Relaxed surfaces of HoNbO4 (C2/c)

Miller indices refer to the conventional cell with roughly a = 7.1 Å, b = 10.9 Å, c = 5.1 Å, beta = 131.8°. A slab's termination, or an adsorbate's site, needn't be the most stable one. Unless it was free, the lattice is the bulk crystal's, which may come from another functional.

A (011) slab (12 Ho, 12 Nb and 48 O atoms), relaxed in r2SCAN:
72
Lattice="7.0566 0 0 -3.3955 11.5502 0 0 0 26.3971" pbc="T T F"
O 1.583 2.809 7.582
O 0.975 5.465 7.722
O 4.112 4.149 8.044
O 6.312 0.671 8.448
Ho -1.026 5.193 8.467
Nb 2.3 4.454 8.553
O 2.724 0.583 8.819
Nb 0.75 1.74 8.916
O 4.825 6.88 9.036
Ho 4.452 2.111 9.24
O -0.517 3.16 9.243
O -2.171 9.789 9.555
O 2.355 3.015 9.914
O 0.773 9.568 9.863
O 2.342 5.604 10.111
Ho 2.858 10.557 10.11
Nb -0.713 10.715 10.1
O 0.764 0.718 10.58
O -0.532 5.662 10.573
O 4.6 0.563 10.784
Nb 4.569 7.271 10.805
O 3.033 8.335 10.845
Ho 1.034 7.395 11.045
O 4.73 3.356 11.186
O -1.023 8.168 11.544
Ho 2.657 4.149 11.894
Nb -0.885 4.302 11.89
O 0.573 3.2 11.988
O -0.834 10.965 12.037
O 4.274 5.873 12.116
O 2.87 10.843 12.332
O 1.146 5.772 12.641
Nb 4.342 0.786 12.683
Ho 0.845 1.012 12.782
O 2.937 1.974 12.809
O 1.277 8.572 13.005
O 5.779 1.744 13.392
O 4.12 8.342 13.588
Ho -0.845 9.304 13.615
Nb 2.715 9.53 13.714
O -1.146 4.543 13.756
O 0.791 11.022 14.065
O 2.782 4.443 14.281
O -0.573 7.116 14.409
O -2.561 10.901 14.36
Nb 0.885 6.014 14.507
Ho 4.4 6.166 14.503
O 1.023 2.147 14.853
O 2.327 6.96 15.211
Ho 6.023 2.921 15.352
O 4.024 1.981 15.552
Nb 2.487 3.045 15.592
O 2.456 9.753 15.613
O 0.532 4.653 15.824
O -0.764 9.597 15.817
O 4.714 4.712 16.286
Nb -2.683 11.151 16.298
Ho 0.803 11.309 16.287
O 6.284 0.748 16.534
O 4.702 7.301 16.483
O 2.171 0.527 16.842
O 0.517 7.156 17.154
Ho 2.605 8.204 17.158
O 2.232 3.435 17.361
Nb -0.75 8.576 17.481
O -2.724 9.733 17.578
Nb 4.756 5.862 17.844
Ho 1.026 5.123 17.93
O 0.744 9.645 17.949
O 2.945 6.167 18.353
O -0.975 4.851 18.675
O -1.583 7.506 18.815

A (22-1) slab (8 Ho, 8 Nb and 32 O atoms), relaxed in r2SCAN:
48
Lattice="6.4989 0 0 0.1442 7.5555 0 0 0 27.6868" pbc="T T F"
O 3.883 6.656 7.637
O 2.374 4.251 8.692
O 6.536 6.297 8.777
O 6.291 2.941 8.906
Nb 0.695 4.598 9.322
Nb 4.212 6.573 9.32
Ho 0.585 0.786 9.547
Ho 4.048 2.91 9.515
O 4.842 0.765 9.779
O 4.775 4.83 10.107
O 2.491 6.99 10.082
O 2.064 2.329 10.577
O 0.846 4.863 11.17
O 0.287 0.461 11.661
O 4.523 2.569 11.681
O 4.438 6.666 12.064
Nb 5.056 0.817 12.307
Ho 2.141 6.469 12.295
Nb 2.173 2.714 12.418
Ho 5.387 4.612 12.377
O 3.026 4.384 12.782
O 2.782 0.998 13.015
O 0.459 2.967 13.067
O 0.249 6.098 13.574
O 5.231 1.107 14.113
O 5.021 4.238 14.62
O 2.698 6.207 14.672
O 2.454 2.822 14.904
Ho 0.093 2.594 15.31
Nb 3.307 4.491 15.268
Ho 3.339 0.737 15.392
Nb 0.424 6.389 15.38
O 1.041 0.539 15.622
O 0.957 4.636 16.006
O 5.193 6.744 16.026
O 4.634 2.342 16.516
O 3.416 4.877 17.11
O 2.989 0.216 17.605
O 0.704 2.376 17.58
O 0.638 6.441 17.908
Ho 4.895 6.42 18.14
Ho 1.432 4.296 18.172
Nb 1.268 0.632 18.367
Nb 4.785 2.607 18.365
O 5.688 4.265 18.781
O 5.442 0.908 18.91
O 3.106 2.955 18.994
O 1.597 0.549 20.05

A (11-1) slab (6 Ho, 6 Nb and 24 O atoms), relaxed in r2SCAN:
36
Lattice="5.2596 0 0 -2.456 6.017 0 0 0 28.4162" pbc="T T F"
O 3.384 1.013 7.593
Ho 2.34 5.355 8.098
O 1.559 3.317 8.191
O -1.137 4.022 8.515
Nb 2.387 1.824 8.904
O 0.919 0.643 9.226
O 1.131 5.528 9.834
Nb -0.217 4.191 10.084
O 3.418 2.186 10.476
O 0.772 2.798 10.887
Ho -0.246 0.746 11.33
O -1.467 4.782 11.348
Ho 2.441 3.185 12.44
O 1.242 5.169 12.431
O 1.49 1.06 12.87
O 4.129 1.79 13.171
Nb -0.107 5.604 13.641
O -1.471 4.365 14.038
O 1.124 3.403 14.378
Nb -0.24 2.165 14.775
O 0.784 5.978 15.245
O 0.618 0.691 15.547
O 3.67 2.599 15.985
Ho 2.471 4.584 15.976
Ho 2.355 1.005 17.086
O 1.12 2.986 17.068
O -1.119 4.97 17.529
O 1.494 5.582 17.94
Nb -0.13 3.578 18.332
O 3.781 2.24 18.582
O 1.19 1.108 19.19
Nb 2.525 5.944 19.512
O 0.789 3.746 19.901
O 3.353 4.451 20.225
Ho 2.573 2.413 20.318
O 3.984 0.738 20.824

A (110) slab (6 Ho, 6 Nb and 24 O atoms), relaxed in r2SCAN:
36
Lattice="5.0782 0 0 2.3592 6.0556 0 0 0 28.3279" pbc="T T F"
O 0.494 0.824 7.511
Ho 4.138 2.542 7.988
O 4.988 4.603 8.124
O 2.523 4.063 8.43
Nb 3.798 5.95 8.775
O 2.787 1.227 9.089
O 5.22 2.501 9.777
Nb 6.428 3.972 9.92
O 2.668 5.818 10.356
O 5.249 5.194 10.804
Ho 3.806 1.256 11.208
O 2.518 3.224 11.161
O 4.938 2.843 12.447
Ho 3.65 4.796 12.399
O 2.223 0.896 12.84
O 4.767 0.249 13.118
Nb 1.087 2.206 13.667
O 2.304 3.579 13.925
O 4.774 4.75 14.403
Nb 3.631 0.067 14.661
O 5.029 2.024 15.21
O 2.496 1.377 15.488
Ho 3.428 3.533 15.929
O 2.139 5.486 15.881
Ho 0.912 1.017 17.12
O 4.56 5.105 17.167
O 1.828 3.135 17.524
O 4.409 2.511 17.972
Nb 5.727 4.357 18.408
O 6.936 5.828 18.551
O 1.931 1.047 19.239
Nb 3.279 2.379 19.553
O 4.555 4.266 19.898
O 2.09 3.726 20.204
Ho 2.94 5.787 20.34
O 4.225 1.45 20.817

A (33-1) slab (12 Ho, 12 Nb and 48 O atoms), relaxed in r2SCAN:
72
Lattice="6.4989 0 0 -1.6992 11.6292 0 0 0 28.6464" pbc="T T F"
O 2.165 10.777 7.596
O 4.815 10.523 8.741
Ho 0.783 1.018 9.091
O 0.555 8.532 9.12
Nb 2.527 11.087 9.247
O 5.117 1.154 9.361
O 1.757 3.031 9.416
O 4.438 7.364 9.694
Nb -1.09 9.037 9.726
O 0.773 11.591 9.927
Ho 2.201 7.537 10.281
O 2.992 9.535 10.411
O 4.414 3.441 10.653
O 2.875 5.47 10.947
Ho 5.173 5.527 10.881
Nb 2.173 3.653 11.074
O 0.426 1.41 11.182
O -0.931 9.805 11.44
O 0.189 7.26 11.453
Nb 5.121 1.912 11.554
O 0.474 4.286 11.666
O 4.37 0.207 11.88
Ho 2.074 0.051 12.16
O 2.771 2.252 12.265
O 2.69 7.719 12.45
Ho 3.575 9.899 12.643
O 4.886 5.718 12.991
Nb 0.3 8.109 13.136
O 1.227 9.77 13.107
O 5.298 2.646 13.266
O -1.533 11.606 13.447
Nb 3.168 6.23 13.566
O 2.404 4.511 13.693
O 5.1 8.496 13.737
Ho 0.105 4.38 14.05
O 0.899 6.593 14.146
O 2.593 0.409 14.5
Ho 3.387 2.622 14.597
O 3.192 10.135 14.909
O 1.088 2.491 14.954
Nb 0.325 0.772 15.08
O 3.326 7.025 15.199
O 4.694 4.356 15.38
O 0.566 8.861 15.539
Nb 1.493 10.521 15.511
O 5.105 1.284 15.655
Ho 4.717 8.732 16.004
O -0.897 10.912 16.196
O 0.722 4.75 16.381
Ho 1.419 6.951 16.486
O -0.878 6.795 16.766
O 3.018 2.716 16.981
Nb 4.87 5.09 17.092
O 2.724 8.826 17.207
O 1.604 11.371 17.193
O 3.066 5.591 17.464
Nb 1.319 3.349 17.572
O 0.617 1.532 17.699
Ho 4.818 1.474 17.765
O 5.577 3.561 17.993
O -1.199 9.096 18.235
Ho -0.408 11.093 18.365
O 1.02 7.04 18.719
Nb 2.883 9.594 18.921
O 3.854 11.267 18.953
O 1.735 3.971 19.23
O 4.874 5.847 19.285
Nb -0.734 7.544 19.4
O 1.238 10.099 19.526
Ho 2.709 5.984 19.555
O 3.477 8.108 19.905
O -0.372 7.854 21.051

A (131) slab (12 Ho, 12 Nb and 48 O atoms), relaxed in r2SCAN:
72
Lattice="6.638 0 0 1.9389 10.9429 0 0 0 27.5474" pbc="T T F"
O 0.499 1.008 7.57
O 3.611 2.503 7.715
O 1.162 3.665 8.217
Ho 5.017 0.799 8.26
Nb 1.725 1.967 8.515
O 3.516 5.656 8.516
Nb 4.375 3.984 8.925
O 2.979 0.155 8.968
O 5.42 2.338 9.559
O 5.807 5.091 9.553
Ho 1.441 5.378 9.578
O 7.167 7.531 9.611
O 3.284 8.859 9.69
O 7.549 10.434 9.965
Ho 4.78 7.081 10.056
O 3.075 3.777 10.183
O 1.387 1.655 10.392
Nb 1.608 8.772 10.529
Nb 4.519 10.529 10.785
O 2.726 6.694 11.038
O 5.36 8.934 11.3
Ho 6.019 1.262 11.49
O 3.684 0.823 11.65
O 1.099 4.69 11.707
O 2.907 10.439 11.842
O 5.023 3.271 12.017
Ho 2.694 2.842 12.124
O 5.336 6.26 12.088
O 7.892 8.448 12.416
Nb 6.077 4.628 12.633
Nb 2.436 6.373 12.911
O 0.677 2.435 13.047
O 3.206 4.744 13.365
Ho 5.867 8.038 13.498
O 3.545 7.66 13.643
O 5.713 0.469 13.682
O 7.422 6.296 13.865
O 4.891 10.048 13.904
Ho 2.568 9.67 14.05
O 3.29 2.021 14.183
O 5.82 4.331 14.5
Nb 4.06 0.392 14.636
Nb 0.42 2.138 14.914
O 7.182 9.26 15.132
Ho 3.803 3.923 15.423
O 1.161 0.505 15.46
O 1.473 3.494 15.531
O 5.529 7.269 15.705
O 5.397 2.076 15.841
O 2.813 5.942 15.897
Ho 7.116 5.503 16.058
O 3.075 8.774 16.248
O 3.771 0.071 16.51
Nb 3.917 7.18 16.762
Nb 6.827 8.936 17.018
O 5.11 5.11 17.155
O 3.422 2.988 17.364
Ho 3.655 10.627 17.491
O 7.524 7.274 17.582
O 5.152 8.849 17.858
O 7.906 10.177 17.936
Ho 5.055 1.388 17.969
O 0.69 1.674 17.994
O 1.077 4.427 17.988
Nb 2.122 2.781 18.622
O 3.518 6.611 18.579
O 2.981 1.11 19.031
Nb 4.772 4.798 19.032
O 5.335 3.101 19.331
Ho 1.48 5.966 19.288
O 2.886 4.262 19.832
O 5.998 5.757 19.978

A (33-1) slab (12 Ho, 12 Nb and 48 O atoms), relaxed in r2SCAN:
72
Lattice="6.4989 0 0 -1.6992 11.6292 0 0 0 27.6186" pbc="T T F"
O 0.664 8.501 7.638
O 1.82 3.4 8.01
O 4.624 6.915 8.16
Ho 2.461 7.498 8.741
Nb -0.839 8.494 8.674
O 3.719 9.175 8.874
O 4.477 3.219 9.157
Ho 5.21 5.25 9.463
O 0.406 1.42 9.644
Nb 2.154 3.659 9.678
O 2.944 5.471 9.76
O -0.618 9.895 9.946
O 0.093 7.299 9.962
O 4.299 0.163 10.182
Nb 5.223 1.819 10.198
O 0.47 4.272 10.371
Ho 2.03 0.159 10.75
O 2.742 2.244 10.902
O 2.611 7.788 10.949
Ho 3.643 9.959 11.021
O 4.897 5.675 11.58
O 1.328 9.882 11.682
Nb 0.416 8.223 11.752
O 0.072 0.073 11.948
O 5.318 2.599 11.912
Nb 3.152 6.203 12.011
O 5.167 8.573 12.181
O 2.407 4.518 12.395
Ho 0.107 4.387 12.617
O 0.92 6.601 12.631
O 2.559 0.442 12.973
Ho 3.379 2.596 13.128
O 3.254 10.148 13.407
O 3.383 7.032 13.635
Nb 0.111 0.761 13.691
O 0.991 2.492 13.692
O 0.658 8.833 13.927
Nb 1.538 10.563 13.927
O 4.765 4.293 13.984
O 4.894 1.176 14.212
Ho 4.768 8.729 14.491
O -0.91 10.883 14.646
O 0.729 4.723 14.987
Ho 1.541 6.937 15.002
O -0.758 6.807 15.223
O 2.981 2.752 15.438
Nb 4.996 5.122 15.608
O 2.83 8.726 15.707
O 1.577 11.252 15.671
O 0.321 1.442 15.936
Nb 1.233 3.102 15.867
O 3.25 5.65 16.038
Ho 4.505 1.366 16.598
O 5.537 3.537 16.67
O -1.093 9.081 16.717
Ho -0.381 11.166 16.868
O 1.179 7.052 17.247
Nb 2.925 9.506 17.421
O 3.849 11.162 17.437
O 2.267 1.429 17.672
O 1.556 4.025 17.656
O 5.204 5.853 17.859
Nb -0.505 7.665 17.941
O 1.242 9.904 17.975
Ho 2.938 6.075 18.156
O 3.67 8.105 18.461
O 4.429 2.149 18.745
Nb 2.488 2.83 18.945
Ho 5.687 3.827 18.878
O 3.524 4.41 19.459
O -0.171 7.924 19.609
O 0.984 2.824 19.98
